Relaxed surfaces of Ti2N (P4/nmm)

Miller indices refer to the conventional cell with roughly a = 3.0 Å, c = 8.0 Å. A slab's termination, or an adsorbate's site, needn't be the most stable one. Unless it was free, the lattice is the bulk crystal's, which may come from another functional.

A (001) slab (2 N and 4 Ti atoms), relaxed in r2SCAN with the first 2 atoms held:
6
Lattice="3.0067 0 0 0 3.0067 0 0 0 20.7322" pbc="T T F"
Ti 0.752 0.752 6.138
Ti 2.255 2.255 7.88
Ti 0.752 0.752 9.963
N 2.255 2.255 9.973
Ti 2.255 2.255 11.939
N 0.752 0.752 12.093

A (001) slab (2 N and 4 Ti atoms), relaxed in r2SCAN with the first 4 atoms held:
6
Lattice="3.0067 0 0 0 3.0067 0 0 0 20.7322" pbc="T T F"
N 0.752 0.752 6.079
Ti 2.255 2.255 6.261
Ti 0.752 0.752 8.17
N 2.255 2.255 8.297
Ti 2.255 2.255 10.345
Ti 0.752 0.752 12.087

A (001) slab with H added as an adsorbate (1 H, 8 N and 16 Ti atoms), relaxed in r2SCAN with the first 16 atoms held:
25
Lattice="6.0135 0 0 0 6.0135 0 0 0 20.7322" pbc="T T F"
N 0.752 0.752 6.079
N 3.758 0.752 6.079
N 0.752 3.758 6.079
N 3.758 3.758 6.079
Ti 2.255 2.255 6.261
Ti 5.262 2.255 6.261
Ti 2.255 5.262 6.261
Ti 5.262 5.262 6.261
Ti 0.752 0.752 8.17
Ti 3.758 0.752 8.17
Ti 0.752 3.758 8.17
Ti 3.758 3.758 8.17
N 2.255 2.255 8.297
N 5.262 2.255 8.297
N 2.255 5.262 8.297
N 5.262 5.262 8.297
Ti 2.254 2.254 10.342
Ti 5.261 2.254 10.341
Ti 2.254 5.261 10.341
Ti 5.261 5.261 10.341
Ti 0.759 0.759 12.1
Ti 3.749 0.759 12.1
Ti 0.759 3.749 12.1
Ti 3.749 3.749 12.1
H 5.261 5.261 12.357

A (001) slab with H added as an adsorbate (1 H, 8 N and 16 Ti atoms), relaxed in r2SCAN with the first 16 atoms held:
25
Lattice="6.0135 0 0 0 6.0135 0 0 0 20.7322" pbc="T T F"
N 0.752 0.752 6.079
N 3.758 0.752 6.079
N 0.752 3.758 6.079
N 3.758 3.758 6.079
Ti 2.255 2.255 6.261
Ti 5.262 2.255 6.261
Ti 2.255 5.262 6.261
Ti 5.262 5.262 6.261
Ti 0.752 0.752 8.17
Ti 3.758 0.752 8.17
Ti 0.752 3.758 8.17
Ti 3.758 3.758 8.17
N 2.255 2.255 8.297
N 5.262 2.255 8.297
N 2.255 5.262 8.297
N 5.262 5.262 8.297
Ti 5.262 2.242 10.336
Ti 5.262 5.276 10.336
Ti 2.255 2.237 10.36
Ti 2.255 5.281 10.36
Ti 0.739 3.759 12.063
Ti 3.771 3.759 12.063
Ti 0.656 0.752 12.191
Ti 3.854 0.752 12.191
H 5.262 0.75 13.52

A (001) slab with OH added as an adsorbate (1 H, 8 N, 1 O and 16 Ti atoms), relaxed in r2SCAN with the first 16 atoms held:
26
Lattice="6.0135 0 0 0 6.0135 0 0 0 20.7322" pbc="T T F"
N 0.752 0.752 6.079
N 3.758 0.752 6.079
N 0.752 3.758 6.079
N 3.758 3.758 6.079
Ti 2.255 2.255 6.261
Ti 5.262 2.255 6.261
Ti 2.255 5.262 6.261
Ti 5.262 5.262 6.261
Ti 0.752 0.752 8.17
Ti 3.758 0.752 8.17
Ti 0.752 3.758 8.17
Ti 3.758 3.758 8.17
N 2.255 2.255 8.297
N 5.262 2.255 8.297
N 2.255 5.262 8.297
N 5.262 5.262 8.297
Ti 2.255 2.255 10.331
Ti 5.262 2.255 10.349
Ti 2.255 5.262 10.349
Ti 5.262 5.262 10.314
Ti 0.779 0.779 12.129
Ti 3.731 0.779 12.129
Ti 0.779 3.731 12.129
Ti 3.731 3.731 12.129
O 5.262 5.262 12.895
H 5.261 5.263 13.869

A (001) slab with OH added as an adsorbate (1 H, 8 N, 1 O and 16 Ti atoms), relaxed in r2SCAN with the first 16 atoms held:
26
Lattice="6.0135 0 0 0 6.0135 0 0 0 20.7322" pbc="T T F"
N 0.752 0.752 6.079
N 3.758 0.752 6.079
N 0.752 3.758 6.079
N 3.758 3.758 6.079
Ti 2.255 2.255 6.261
Ti 5.262 2.255 6.261
Ti 2.255 5.262 6.261
Ti 5.262 5.262 6.261
Ti 0.752 0.752 8.17
Ti 3.758 0.752 8.17
Ti 0.752 3.758 8.17
Ti 3.758 3.758 8.17
N 2.255 2.255 8.297
N 5.262 2.255 8.297
N 2.255 5.262 8.297
N 5.262 5.262 8.297
Ti 2.255 2.209 10.343
Ti 5.262 2.205 10.347
Ti 2.255 5.315 10.343
Ti 5.262 5.327 10.345
Ti 0.737 3.764 11.992
Ti 3.773 3.764 11.992
Ti 0.821 0.772 12.278
Ti 3.689 0.772 12.278
O 2.255 0.854 13.735
H 2.255 0.254 14.489

A (001) slab with OH added as an adsorbate (1 H, 8 N, 1 O and 16 Ti atoms), relaxed in r2SCAN with the first 16 atoms held:
26
Lattice="6.0135 0 0 0 6.0135 0 0 0 20.7322" pbc="T T F"
N 0.752 0.752 6.079
N 3.758 0.752 6.079
N 0.752 3.758 6.079
N 3.758 3.758 6.079
Ti 2.255 2.255 6.261
Ti 5.262 2.255 6.261
Ti 2.255 5.262 6.261
Ti 5.262 5.262 6.261
Ti 0.752 0.752 8.17
Ti 3.758 0.752 8.17
Ti 0.752 3.758 8.17
Ti 3.758 3.758 8.17
N 2.255 2.255 8.297
N 5.262 2.255 8.297
N 2.255 5.262 8.297
N 5.262 5.262 8.297
Ti 2.227 2.227 10.345
Ti 5.29 2.227 10.345
Ti 2.227 5.29 10.345
Ti 5.29 5.29 10.345
Ti 3.758 3.758 11.982
Ti 3.758 0.752 12.071
Ti 0.752 3.758 12.071
Ti 0.752 0.752 12.318
O 0.752 0.752 14.15
H 0.752 0.752 15.102
